Relaxed point defects in Se4W2SGe (P3m1)

Each is one defect in a periodic cell, named by the atoms that it adds and removes. Nearby atoms may have rearranged, and its site needn't be the most stable one. Unless it was free, the lattice is the bulk crystal's, which may come from another functional.

S in place of one W atom (Ge9S10Se36W17, charge -1, atomic moments summing to 0.8 μB), relaxed in r2SCAN+rVV10:
72
Lattice="9.9778 0 0 4.9889 8.641 0 0 0 17.7652" pbc="T T T"
Se 3.346 3.811 0.003
Se 6.687 3.83 -0.001
W 3.373 1.852 1.619
W 6.622 1.852 1.641
W 5.002 4.775 1.642
W 8.385 4.841 1.64
W 11.692 4.871 1.643
W 13.294 7.602 1.643
W 6.692 7.659 1.614
W 10.005 7.688 1.631
S 9.208 2.402 1.683
Se 1.697 0.927 3.225
Se 4.998 0.939 3.314
Se 8.275 0.864 3.338
Se 3.342 3.795 3.271
Se 6.684 3.832 3.284
Se 5.036 6.705 3.278
Se 8.332 6.74 3.281
Se 11.647 6.747 3.331
Se 10.064 3.971 3.35
Se 3.326 1.915 6.567
Se 6.654 1.917 6.572
Se 9.98 1.917 6.57
Se 4.991 4.796 6.571
Se 8.315 4.797 6.573
Se 11.644 4.797 6.573
Se 6.653 7.679 6.567
Se 9.979 7.678 6.571
Se 13.308 7.679 6.573
W 1.669 0.96 8.222
W 4.993 0.961 8.224
W 8.322 0.962 8.227
W 3.333 3.839 8.227
W 6.658 3.841 8.227
W 9.984 3.841 8.226
W 4.997 6.722 8.227
W 8.319 6.723 8.225
W 11.647 6.723 8.226
Se 3.326 1.913 9.88
Se 6.651 1.915 9.88
Se 9.982 1.916 9.881
Se 4.99 4.797 9.88
Se 8.317 4.799 9.88
Se 11.642 4.798 9.879
Se 6.654 7.679 9.882
Se 9.977 7.677 9.88
Se 13.305 7.677 9.879
S 8.316 0.96 13.126
S 3.333 3.811 13.076
S 6.666 3.835 13.11
S 9.992 3.839 13.147
S 4.991 6.727 13.109
S 4.977 0.94 13.209
S 8.302 6.741 13.247
S 11.629 6.728 13.161
S 1.67 0.935 13.311
Ge 6.668 1.932 14.528
Ge 4.977 4.793 14.464
Ge 11.687 4.774 14.503
Ge 13.324 7.679 14.509
Ge 9.927 1.945 14.586
Ge 3.349 1.976 14.625
Ge 8.318 4.766 14.55
Ge 10 7.672 14.611
Ge 6.608 7.629 14.665
Se 1.733 0.907 17.708
Se 5.018 0.941 17.711
Se 8.301 0.871 17.735
Se 10.071 3.941 17.718
Se 8.346 6.717 17.742
Se 11.658 6.739 17.713
Se 5.018 6.692 17.756

S in place of one W atom (Ge9S10Se36W17, charge -3, atomic moments summing to 0.7 μB), relaxed in r2SCAN+rVV10:
72
Lattice="9.9778 0 0 4.9889 8.641 0 0 0 17.7652" pbc="T T T"
Se 3.339 3.809 0.007
Se 6.672 3.823 0.009
Se 5.009 6.689 -0.001
W 3.355 1.865 1.634
S 9.112 2.449 1.65
W 4.988 4.778 1.647
W 8.404 4.869 1.61
W 11.672 4.895 1.616
W 6.664 7.653 1.633
W 9.991 7.691 1.633
W 6.62 1.815 1.655
W 13.287 7.594 1.654
Se 1.685 0.93 3.28
Se 4.977 0.942 3.325
Se 3.319 3.807 3.267
Se 6.687 3.835 3.274
Se 10.054 3.964 3.326
Se 5.021 6.691 3.291
Se 8.321 6.739 3.284
Se 11.632 6.742 3.334
Se 8.264 0.828 3.38
Se 3.34 1.913 6.555
Se 6.667 1.91 6.56
Se 9.997 1.91 6.561
Se 5.008 4.79 6.562
Se 8.328 4.791 6.562
Se 11.659 4.79 6.562
Se 6.669 7.674 6.557
Se 9.994 7.671 6.56
Se 13.324 7.671 6.559
W 1.69 0.955 8.216
W 5.003 0.954 8.219
W 8.334 0.956 8.219
W 3.345 3.835 8.223
W 6.674 3.833 8.224
W 9.997 3.837 8.218
W 5.013 6.718 8.222
W 8.333 6.715 8.218
W 11.663 6.711 8.218
Se 3.342 1.91 9.878
Se 6.666 1.905 9.875
Se 9.997 1.911 9.875
Se 5.007 4.794 9.874
Se 8.335 4.794 9.878
Se 11.653 4.792 9.877
Se 6.672 7.674 9.878
Se 9.993 7.668 9.875
Se 13.318 7.672 9.873
S 3.332 3.835 13.013
S 6.663 3.836 13.042
S 4.987 0.911 13.144
S 8.323 0.959 13.119
S 4.997 6.746 13.072
S 11.619 6.703 13.233
S 1.683 0.951 13.276
S 9.983 3.849 13.285
S 8.314 6.708 13.352
Ge 4.984 4.786 14.386
Ge 6.639 1.953 14.465
Ge 13.344 7.677 14.512
Ge 9.946 1.886 14.627
Ge 3.377 1.996 14.556
Ge 11.715 4.753 14.619
Ge 8.285 4.74 14.674
Ge 6.593 7.674 14.679
Ge 9.999 7.701 14.695
Se 10.067 4.019 17.612
Se 1.69 0.932 17.737
Se 8.275 0.861 17.709
Se 4.994 0.953 17.727
Se 8.319 6.757 17.732
Se 11.652 6.766 17.704

Se in place of one W atom (Ge9S9Se37W17, charge +2), loosely relaxed in r2SCAN+rVV10:
72
Lattice="9.9778 0 0 4.9889 8.641 0 0 0 17.7652" pbc="T T T"
W 3.341 1.932 1.585
W 6.665 1.931 1.582
W 9.992 1.932 1.582
W 5.002 4.813 1.583
W 8.329 4.813 1.582
W 11.654 4.811 1.583
W 6.667 7.692 1.583
W 9.991 7.693 1.582
W 13.317 7.694 1.584
Se 1.683 0.978 3.238
Se 5.007 0.977 3.238
Se 8.334 0.979 3.235
Se 3.346 3.857 3.239
Se 6.671 3.858 3.233
Se 9.996 3.857 3.234
Se 5.009 6.739 3.235
Se 8.334 6.737 3.234
Se 11.658 6.738 3.236
Se 6.645 1.921 6.614
Se 3.432 2.002 6.601
Se 9.872 2.045 6.614
Se 5.021 4.815 6.61
Se 8.269 4.758 6.565
Se 6.74 7.521 6.616
Se 13.301 7.67 6.641
Se 11.639 4.775 6.651
Se 9.957 7.697 6.674
Se 1.019 0.575 8.338
W 5.056 1.015 8.323
W 8.264 0.966 8.305
W 6.662 3.832 8.297
W 3.415 3.854 8.25
W 9.88 3.947 8.306
W 8.368 6.565 8.307
W 4.985 6.669 8.311
W 11.632 6.709 8.294
Se 3.4 1.929 9.899
Se 11.661 4.757 9.912
Se 9.966 7.683 9.938
Se 6.67 1.919 9.991
Se 9.868 2.056 10.016
Se 4.989 4.77 9.973
Se 8.266 4.757 10.04
Se 6.72 7.49 10.019
Se 13.293 7.66 9.964
S 1.669 0.97 13.124
S 4.998 0.978 13.096
S 8.323 0.967 13.137
S 9.985 3.849 13.127
S 3.333 3.856 13.119
S 6.664 3.854 13.125
S 4.997 6.734 13.137
S 8.322 6.727 13.123
S 11.647 6.726 13.134
Ge 3.343 1.931 14.493
Ge 6.648 1.932 14.499
Ge 9.992 1.931 14.514
Ge 4.996 4.806 14.508
Ge 8.327 4.811 14.513
Ge 11.651 4.804 14.51
Ge 6.665 7.695 14.51
Ge 9.982 7.709 14.49
Ge 13.31 7.688 14.518
Se 1.684 0.977 17.702
Se 5.009 0.976 17.701
Se 8.334 0.976 17.7
Se 3.346 3.857 17.702
Se 6.671 3.857 17.7
Se 9.998 3.857 17.699
Se 5.008 6.738 17.701
Se 8.335 6.738 17.699
Se 11.66 6.737 17.702

Se in place of one W atom (Ge9S9Se37W17, charge -2), relaxed in r2SCAN+rVV10:
72
Lattice="9.9778 0 0 4.9889 8.641 0 0 0 17.7652" pbc="T T T"
W 3.39 1.859 1.61
W 6.592 1.854 1.63
W 5.011 4.766 1.635
W 8.387 4.85 1.633
W 11.704 4.927 1.632
W 6.669 7.65 1.611
W 13.295 7.565 1.633
W 10.017 7.689 1.623
Se 9.375 2.331 1.678
Se 8.245 0.84 3.348
Se 1.719 0.916 3.26
Se 4.99 0.939 3.316
Se 3.337 3.801 3.257
Se 6.695 3.825 3.276
Se 5.035 6.685 3.277
Se 8.324 6.754 3.267
Se 11.653 6.765 3.349
Se 10.076 4.038 3.378
Se 3.326 1.913 6.564
Se 6.655 1.915 6.57
Se 9.979 1.916 6.567
Se 4.992 4.793 6.568
Se 8.313 4.796 6.573
Se 11.646 4.795 6.574
Se 6.652 7.676 6.565
Se 9.978 7.675 6.569
Se 13.309 7.675 6.572
W 1.668 0.957 8.222
W 4.993 0.958 8.225
W 8.322 0.96 8.227
W 3.334 3.836 8.229
W 6.656 3.837 8.229
W 9.984 3.839 8.227
W 4.997 6.718 8.229
W 8.318 6.722 8.227
W 11.646 6.721 8.227
Se 3.325 1.909 9.881
Se 6.651 1.911 9.882
Se 9.982 1.914 9.883
Se 4.991 4.794 9.883
Se 8.316 4.796 9.881
Se 11.643 4.796 9.881
Se 6.653 7.678 9.884
Se 9.977 7.676 9.882
Se 13.305 7.676 9.881
S 8.306 0.956 13.145
S 3.338 3.804 13.064
S 6.662 3.832 13.107
S 9.987 3.844 13.131
S 4.984 6.724 13.114
S 4.97 0.94 13.238
S 11.623 6.731 13.181
S 8.289 6.752 13.243
S 1.657 0.938 13.33
Ge 6.661 1.941 14.55
Ge 4.973 4.786 14.467
Ge 8.315 4.774 14.542
Ge 11.689 4.758 14.5
Ge 13.326 7.673 14.532
Ge 9.914 1.965 14.598
Ge 9.981 7.665 14.639
Ge 3.332 1.98 14.652
Ge 6.605 7.628 14.689
Se 1.728 0.909 17.698
Se 5.009 0.94 17.691
Se 8.268 0.852 17.698
Se 10.075 4.008 17.669
Se 5.021 6.671 17.742
Se 8.333 6.732 17.744
Se 11.663 6.757 17.673
Se 3.341 3.819 17.763
Se 6.699 3.826 17.757

Se in place of one W atom (Ge9S9Se37W17, charge -4), relaxed in r2SCAN+rVV10:
72
Lattice="9.9778 0 0 4.9889 8.641 0 0 0 17.7652" pbc="T T T"
Se 3.353 3.81 0.01
Se 6.689 3.809 0.031
Se 5.009 6.669 0.006
W 3.372 1.859 1.632
Se 9.23 2.387 1.632
W 8.431 4.877 1.599
W 11.679 4.906 1.605
W 6.668 7.647 1.629
W 10 7.693 1.628
W 6.611 1.792 1.665
W 4.998 4.766 1.657
W 13.283 7.57 1.665
Se 1.694 0.922 3.271
Se 4.975 0.933 3.338
Se 3.317 3.805 3.263
Se 6.716 3.823 3.272
Se 5.032 6.682 3.297
Se 8.324 6.74 3.278
Se 11.629 6.734 3.339
Se 8.207 0.774 3.449
Se 10.071 4.018 3.359
Se 3.341 1.926 6.532
Se 6.661 1.907 6.535
Se 9.998 1.916 6.547
Se 8.324 4.796 6.541
Se 11.66 4.793 6.547
Se 6.669 7.678 6.544
Se 9.996 7.674 6.542
Se 13.318 7.684 6.534
Se 5.016 4.795 6.553
W 1.701 0.965 8.2
W 4.996 0.959 8.201
W 8.32 0.961 8.201
W 3.346 3.839 8.21
W 6.684 3.822 8.213
W 9.987 3.849 8.201
W 5.005 6.735 8.208
W 8.336 6.714 8.203
W 11.669 6.72 8.201
Se 3.345 1.919 9.868
Se 6.66 1.897 9.867
Se 9.997 1.917 9.853
Se 5.013 4.804 9.855
Se 8.336 4.799 9.87
Se 11.652 4.796 9.862
Se 6.672 7.681 9.857
Se 9.996 7.674 9.859
Se 13.314 7.684 9.864
S 3.344 3.832 12.951
S 6.656 3.831 13.01
S 4.986 6.781 13.03
S 4.971 0.879 13.215
S 8.297 0.967 13.153
S 1.674 0.956 13.342
S 9.984 3.852 13.325
S 11.608 6.701 13.277
S 8.283 6.707 13.448
Ge 4.971 4.806 14.311
Ge 6.611 1.986 14.485
Ge 13.358 7.67 14.521
Ge 3.361 2.052 14.577
Ge 11.728 4.728 14.647
Ge 9.916 1.888 14.677
Ge 8.28 4.702 14.715
Ge 6.549 7.689 14.747
Ge 9.998 7.657 14.791
Se 10.074 4.098 17.527
Se 8.233 0.814 17.67
Se 1.702 0.918 17.729
Se 5.001 0.949 17.716
Se 8.319 6.76 17.724
Se 11.666 6.771 17.694

Se in place of one W atom (Ge9S9Se37W17, charge +1, atomic moments summing to 0.9 μB), relaxed in r2SCAN+rVV10:
72
Lattice="9.9778 0 0 4.9889 8.641 0 0 0 17.7652" pbc="T T T"
W 3.34 1.933 1.624
W 6.664 1.931 1.622
W 9.991 1.932 1.621
W 5.001 4.813 1.622
W 8.328 4.812 1.62
W 11.654 4.812 1.622
W 6.665 7.693 1.621
W 9.991 7.694 1.621
W 13.316 7.693 1.622
Se 1.681 0.977 3.277
Se 5.006 0.976 3.276
Se 8.334 0.978 3.273
Se 3.344 3.857 3.277
Se 6.669 3.857 3.272
Se 9.995 3.856 3.272
Se 5.008 6.739 3.273
Se 8.332 6.737 3.272
Se 11.658 6.737 3.273
Se 6.653 1.923 6.6
Se 3.43 1.995 6.594
Se 9.881 2.049 6.621
Se 5.02 4.813 6.602
Se 8.274 4.76 6.578
Se 11.64 4.789 6.648
Se 6.745 7.524 6.622
Se 13.318 7.677 6.642
Se 9.967 7.688 6.665
W 3.402 3.862 8.247
W 5.058 1.004 8.298
W 8.262 0.979 8.304
W 6.654 3.828 8.29
W 9.895 3.933 8.303
W 8.36 6.583 8.304
W 4.998 6.661 8.308
W 11.644 6.719 8.291
Se 1.016 0.573 8.364
Se 3.364 1.914 9.843
Se 11.662 4.772 9.91
Se 9.972 7.684 9.927
Se 6.657 1.921 9.984
Se 9.856 2.065 10.024
Se 4.988 4.767 9.969
Se 8.267 4.755 10.022
Se 6.726 7.476 10.028
Se 13.305 7.668 9.96
S 4.997 0.977 13.038
S 1.67 0.97 13.077
S 8.325 0.965 13.087
S 9.986 3.849 13.081
S 3.332 3.851 13.061
S 6.662 3.853 13.075
S 4.997 6.732 13.087
S 8.323 6.729 13.078
S 11.649 6.726 13.078
Ge 3.346 1.929 14.445
Ge 9.987 7.71 14.446
Ge 6.647 1.928 14.45
Ge 9.99 1.929 14.472
Ge 4.992 4.803 14.459
Ge 8.324 4.811 14.468
Ge 11.656 4.807 14.462
Ge 6.664 7.695 14.469
Ge 13.308 7.687 14.472
Se 1.683 0.977 17.734
Se 5.007 0.977 17.734
Se 8.332 0.976 17.733
Se 3.345 3.856 17.734
Se 6.669 3.856 17.733
Se 9.996 3.857 17.733
Se 5.007 6.737 17.733
Se 8.333 6.737 17.733
Se 11.658 6.737 17.734

Se in place of one W atom (Ge9S9Se37W17, charge -1, atomic moments summing to 0.8 μB), relaxed in r2SCAN+rVV10:
72
Lattice="9.9778 0 0 4.9889 8.641 0 0 0 17.7652" pbc="T T T"
Se 3.343 3.818 0.002
W 3.389 1.856 1.615
W 6.597 1.861 1.638
W 5.008 4.77 1.639
W 8.377 4.845 1.64
W 11.7 4.902 1.64
W 13.282 7.575 1.639
W 6.695 7.664 1.615
W 10.011 7.693 1.629
Se 9.357 2.329 1.687
Se 1.714 0.919 3.234
Se 4.994 0.941 3.322
Se 3.34 3.802 3.266
Se 6.688 3.829 3.285
Se 5.036 6.7 3.274
Se 8.332 6.745 3.276
Se 11.644 6.753 3.345
Se 8.227 0.834 3.362
Se 10.066 4.034 3.386
Se 3.326 1.913 6.569
Se 6.653 1.915 6.575
Se 9.979 1.914 6.571
Se 4.991 4.794 6.574
Se 8.314 4.795 6.577
Se 11.646 4.795 6.578
Se 6.653 7.676 6.569
Se 9.978 7.675 6.575
Se 13.308 7.675 6.576
W 1.669 0.957 8.224
W 4.993 0.959 8.227
W 8.322 0.96 8.229
W 3.334 3.836 8.23
W 6.657 3.839 8.23
W 9.984 3.838 8.228
W 4.997 6.719 8.229
W 8.319 6.721 8.228
W 11.647 6.721 8.229
Se 3.325 1.91 9.882
Se 6.651 1.912 9.882
Se 9.982 1.913 9.882
Se 4.99 4.794 9.883
Se 8.316 4.796 9.882
Se 11.643 4.795 9.881
Se 6.654 7.677 9.884
Se 9.977 7.675 9.883
Se 13.305 7.675 9.882
S 8.312 0.958 13.138
S 3.335 3.812 13.074
S 6.662 3.835 13.106
S 9.991 3.84 13.122
S 4.987 6.727 13.121
S 4.975 0.944 13.218
S 8.297 6.749 13.224
S 11.625 6.734 13.162
S 1.663 0.936 13.309
Ge 6.665 1.939 14.537
Ge 4.977 4.788 14.471
Ge 8.321 4.773 14.527
Ge 11.68 4.771 14.49
Ge 13.318 7.677 14.521
Ge 3.339 1.979 14.624
Ge 9.924 1.961 14.58
Ge 9.987 7.668 14.608
Ge 6.614 7.627 14.661
Se 8.257 0.845 17.707
Se 1.738 0.906 17.714
Se 5.014 0.942 17.698
Se 10.069 3.999 17.683
Se 8.344 6.721 17.747
Se 11.653 6.744 17.692
Se 6.693 3.829 17.76
Se 5.022 6.689 17.755

W in place of one S atom (Ge9S8Se36W19, charge -2), relaxed in r2SCAN+rVV10:
72
Lattice="9.9778 0 0 4.9889 8.641 0 0 0 17.7652" pbc="T T T"
Se 1.63 0.934 0.094
Se 4.954 0.937 0.072
Se 8.268 0.927 0.102
Se 3.287 3.804 0.088
Se 6.614 3.807 0.066
Se 9.953 3.792 0.083
Se 4.953 6.694 0.062
Se 8.288 6.684 0.065
Se 11.609 6.687 0.072
W 4.955 4.775 1.73
W 8.282 4.759 1.729
W 11.602 4.764 1.742
W 6.617 7.638 1.729
W 9.942 7.65 1.724
W 13.267 7.639 1.744
W 3.299 1.886 1.753
W 6.602 1.892 1.75
W 9.935 1.882 1.757
Se 1.634 0.919 3.393
Se 4.958 0.922 3.395
Se 8.273 0.925 3.4
Se 3.3 3.817 3.389
Se 6.619 3.821 3.383
Se 9.943 3.812 3.395
Se 4.963 6.691 3.385
Se 8.285 6.685 3.375
Se 11.603 6.691 3.385
Se 3.378 1.921 6.545
Se 6.7 1.913 6.547
Se 10.023 1.913 6.55
Se 5.037 4.801 6.545
Se 8.371 4.793 6.548
Se 6.707 7.672 6.543
Se 10.028 7.675 6.548
Se 11.688 4.797 6.552
Se 13.352 7.677 6.55
W 1.72 0.957 8.187
W 5.041 0.958 8.197
W 8.366 0.958 8.203
W 3.382 3.846 8.2
W 6.707 3.843 8.189
W 10.032 3.836 8.204
W 5.048 6.724 8.196
W 8.374 6.716 8.198
W 11.693 6.723 8.201
Se 3.37 1.914 9.847
Se 6.695 1.926 9.849
Se 5.051 4.805 9.849
Se 10.04 1.9 9.851
Se 8.363 4.792 9.862
Se 11.688 4.801 9.852
Se 6.716 7.679 9.851
Se 10.024 7.678 9.858
Se 13.358 7.674 9.857
S 3.392 4.061 12.635
S 8.191 1.048 12.727
S 4.942 0.993 12.833
S 10.162 3.632 12.831
S 11.691 6.772 12.825
S 5.279 7.482 12.992
S 8.412 6.645 13.09
S 6.543 4.004 13.26
W 10.568 1.29 13.376
Ge 3.063 2.014 13.869
Ge 11.722 4.839 14.097
Ge 6.659 1.892 14.253
Ge 10.083 7.72 14.256
Ge 13.435 7.939 14.306
Ge 8.528 4.666 14.355
Ge 4.538 4.202 14.68
Ge 6.808 7.952 14.674
Ge 9.959 1.605 15.549

W in place of one S atom (Ge9S8Se36W19, charge -1, atomic moments summing to 2.4 μB), loosely relaxed in r2SCAN+rVV10:
72
Lattice="9.9778 0 0 4.9889 8.641 0 0 0 17.7652" pbc="T T T"
Se 1.696 0.981 0.023
Se 8.347 0.974 0.023
Se 6.681 3.844 0.029
Se 3.356 3.855 0.031
Se 10.023 3.872 0.05
Se 5.025 6.739 0.03
Se 8.354 6.749 0.036
Se 11.675 6.738 0.029
Se 5.012 0.963 0.05
W 3.349 1.934 1.691
W 6.68 1.922 1.69
W 10.007 1.933 1.683
W 5.017 4.81 1.683
W 8.341 4.817 1.686
W 11.678 4.819 1.695
W 6.682 7.697 1.686
W 10.01 7.688 1.699
W 13.336 7.694 1.686
Se 1.692 0.977 3.34
Se 5.02 0.976 3.345
Se 8.352 0.975 3.338
Se 3.365 3.857 3.342
Se 6.685 3.853 3.333
Se 10.01 3.857 3.337
Se 5.024 6.735 3.334
Se 8.344 6.734 3.343
Se 11.684 6.739 3.346
Se 3.385 1.904 6.532
Se 6.698 1.899 6.533
Se 10.027 1.892 6.523
Se 5.045 4.782 6.54
Se 8.371 4.768 6.533
Se 11.691 4.772 6.534
Se 6.708 7.651 6.527
Se 10.033 7.662 6.53
Se 13.357 7.651 6.531
W 1.721 0.938 8.17
W 5.046 0.942 8.19
W 8.368 0.937 8.175
W 3.383 3.828 8.189
W 6.712 3.82 8.188
W 10.035 3.809 8.187
W 5.051 6.705 8.19
W 8.379 6.695 8.178
W 11.694 6.697 8.181
Se 3.366 1.902 9.836
Se 6.709 1.897 9.847
Se 10.032 1.865 9.828
Se 5.049 4.782 9.848
Se 8.371 4.77 9.844
Se 11.69 4.775 9.843
Se 6.728 7.661 9.832
Se 10.029 7.651 9.836
Se 13.348 7.658 9.835
S 4.827 0.865 12.733
S 5.147 7.389 12.741
S 10.242 3.385 12.758
S 11.668 6.703 12.932
S 3.421 4.006 12.984
S 8.387 6.445 13.173
W 0.732 1.061 13.276
S 8.154 1.122 13.474
S 6.546 3.811 13.485
Ge 3.124 1.788 14.082
Ge 11.553 4.684 14.186
Ge 10.009 7.702 14.264
Ge 13.406 7.597 14.37
Ge 6.687 7.46 14.545
Ge 5.821 1.814 14.681
Ge 4.892 4.884 14.676
Ge 9.449 2.496 14.975
Ge 8.042 4.824 14.974

W in place of one Se atom (Ge9S9Se35W19, charge +2), loosely relaxed in r2SCAN+rVV10:
72
Lattice="9.9778 0 0 4.9889 8.641 0 0 0 17.7652" pbc="T T T"
W 3.353 1.947 1.61
W 6.681 1.949 1.621
W 10.003 1.948 1.619
W 5.017 4.83 1.605
W 8.342 4.83 1.606
W 11.667 4.831 1.609
W 6.679 7.709 1.609
W 10.007 7.712 1.608
W 13.333 7.712 1.622
Se 1.696 0.991 3.263
Se 5.018 0.992 3.264
Se 8.346 0.993 3.273
Se 3.357 3.874 3.257
Se 6.683 3.879 3.26
Se 10.008 3.878 3.261
Se 5.025 6.75 3.262
Se 8.347 6.753 3.257
Se 11.67 6.752 3.263
Se 9.871 1.811 6.607
Se 3.192 1.821 6.717
Se 6.512 1.845 6.676
Se 4.871 4.688 6.661
Se 8.199 4.686 6.723
Se 11.529 4.665 6.719
Se 13.208 7.527 6.678
Se 6.537 7.567 6.723
Se 9.852 7.557 6.695
W 4.877 0.842 8.336
W 8.248 0.876 8.309
W 6.509 3.765 8.338
W 4.891 6.569 8.338
W 11.524 6.614 8.342
W 1.465 0.891 8.405
W 9.86 3.637 8.405
W 3.248 3.749 8.351
W 8.216 6.618 8.374
Se 3.212 1.821 10
Se 6.531 1.832 9.972
Se 4.874 4.689 10.027
Se 8.189 4.656 10.031
Se 11.54 4.674 10.005
Se 6.506 7.574 10.03
Se 9.875 7.574 10.017
Se 13.215 7.557 9.977
W 9.707 1.724 10.085
S 8.615 1.17 12.562
S 1.81 1.041 13.042
S 5.125 1.074 13.096
S 6.709 4.018 13.149
S 10.086 4.008 13.128
S 5.136 6.726 13.14
S 11.772 6.828 13.078
S 3.411 3.924 13.206
S 8.444 6.824 13.199
Ge 6.961 1.962 14.24
Ge 13.456 7.979 14.224
Ge 10.06 1.98 14.336
Ge 3.433 1.971 14.522
Ge 6.748 7.806 14.522
Ge 10.143 7.805 14.529
Ge 5.053 4.872 14.633
Ge 8.412 4.893 14.571
Ge 11.739 4.946 14.554
Se 1.69 0.997 17.73
Se 5.031 1 17.727
Se 8.348 0.994 17.735
Se 3.356 3.871 17.725
Se 6.686 3.865 17.724
Se 10.011 3.868 17.726
Se 5.015 6.762 17.724
Se 8.349 6.758 17.722
Se 11.683 6.762 17.729

W in place of one Se atom (Ge9S9Se35W19, charge -2, atomic moments summing to 1.7 μB), loosely relaxed in r2SCAN+rVV10:
72
Lattice="9.9778 0 0 4.9889 8.641 0 0 0 17.7652" pbc="T T T"
Se 1.672 1.001 0.058
Se 4.999 0.993 0.073
Se 8.331 1.008 0.062
Se 3.337 3.892 0.06
Se 6.665 3.889 0.061
Se 9.991 3.883 0.052
Se 5.006 6.782 0.068
Se 8.326 6.775 0.066
Se 11.658 6.778 0.064
W 3.331 1.961 1.713
W 6.661 1.96 1.716
W 9.987 1.961 1.717
W 4.998 4.846 1.712
W 8.326 4.842 1.711
W 11.649 4.846 1.711
W 6.662 7.724 1.727
W 9.99 7.717 1.726
W 13.316 7.725 1.723
Se 1.677 1.007 3.374
Se 4.999 1.005 3.373
Se 8.329 1.006 3.373
Se 3.338 3.885 3.366
Se 6.667 3.885 3.366
Se 9.993 3.885 3.366
Se 5.004 6.762 3.375
Se 8.329 6.758 3.376
Se 11.658 6.759 3.374
Se 6.681 1.693 6.573
Se 10.025 1.653 6.595
Se 5.005 4.533 6.606
Se 13.33 7.35 6.594
Se 10.019 7.39 6.618
Se 3.345 1.641 6.655
Se 8.387 4.521 6.67
Se 11.621 4.481 6.699
Se 6.693 7.441 6.657
W 5.076 0.673 8.24
W 8.395 0.701 8.187
W 1.621 0.729 8.33
W 3.383 3.578 8.29
W 6.673 3.617 8.259
W 5.032 6.438 8.265
W 8.371 6.464 8.292
W 11.672 6.454 8.284
W 9.958 3.435 8.381
Se 3.404 1.632 9.882
Se 6.747 1.693 9.888
Se 5.021 4.543 9.943
Se 6.662 7.437 9.923
Se 10.026 7.423 9.933
Se 13.393 7.459 9.904
Se 8.331 4.504 9.963
Se 11.659 4.48 9.95
W 9.572 1.413 10.417
S 1.446 1.428 12.136
S 8.35 1.413 12.615
S 4.957 6.993 12.931
S 8.282 6.879 12.988
S 11.676 7.049 13.044
S 9.896 4.347 13.102
S 4.808 1.179 13.204
S 3.287 4.049 13.342
S 6.527 4.01 13.285
Ge 6.624 8.361 13.865
Ge 10.171 2.142 13.973
Ge 13.342 8.278 14.186
Ge 9.93 7.837 14.406
Ge 8.194 5.075 14.543
Ge 11.587 5.2 14.534
Ge 4.941 5.209 14.556
Ge 6.195 2.227 14.822
Ge 3.559 2.281 14.901

W in place of one Se atom (Ge9S9Se35W19, charge -4), relaxed in r2SCAN+rVV10:
72
Lattice="9.9778 0 0 4.9889 8.641 0 0 0 17.7652" pbc="T T T"
W 6.628 7.841 1.416
W 3.278 1.923 1.511
W 9.989 1.936 1.538
W 8.306 4.819 1.537
W 11.632 4.844 1.547
W 9.982 7.707 1.537
W 6.642 1.945 1.561
W 4.981 4.808 1.552
W 13.264 7.706 1.56
Se 5.032 6.789 3.136
Se 8.244 6.792 3.118
Se 1.655 1.001 3.164
Se 4.971 0.981 3.194
Se 8.307 0.989 3.211
Se 3.316 3.864 3.19
Se 6.657 3.884 3.202
Se 9.974 3.884 3.189
Se 11.621 6.75 3.219
Se 3.33 1.887 6.62
Se 6.654 1.884 6.615
Se 9.983 1.888 6.622
Se 4.992 4.769 6.622
Se 8.322 4.771 6.625
Se 11.645 4.773 6.63
Se 6.655 7.647 6.627
Se 9.982 7.646 6.628
Se 13.307 7.645 6.627
W 1.672 0.931 8.28
W 4.997 0.931 8.28
W 8.32 0.932 8.277
W 3.335 3.807 8.279
W 6.661 3.805 8.273
W 9.988 3.809 8.282
W 4.998 6.692 8.286
W 8.324 6.695 8.286
W 11.649 6.697 8.292
Se 3.328 1.886 9.948
Se 6.655 1.884 9.944
Se 9.983 1.885 9.945
Se 4.996 4.758 9.937
Se 8.319 4.765 9.944
Se 11.647 4.763 9.948
Se 6.658 7.653 9.949
Se 13.31 7.656 9.949
Se 9.979 7.654 9.952
S 4.914 6.569 12.687
S 8.373 6.664 13.044
S 11.667 6.711 13.046
S 8.295 0.99 13.134
S 6.691 3.773 13.098
S 1.632 0.699 13.362
S 4.907 0.986 13.365
S 3.328 3.692 13.419
S 10.048 3.739 13.354
Ge 13.539 7.59 14.23
Ge 5.095 5.028 14.369
Ge 9.958 7.549 14.445
Ge 8.28 4.899 14.474
Ge 6.699 1.911 14.552
Ge 11.665 4.9 14.589
Ge 3.032 1.784 14.847
Ge 10.237 1.875 14.794
Ge 6.52 8.07 15.681
W 1.613 1.546 16.996
Se 3.28 3.85 17.635
Se 10.033 3.825 17.633
Se 8.32 6.765 17.638
Se 4.979 0.977 17.653
Se 8.322 0.967 17.667
Se 6.645 3.864 17.654
Se 4.935 6.745 17.655
Se 11.637 6.757 17.652
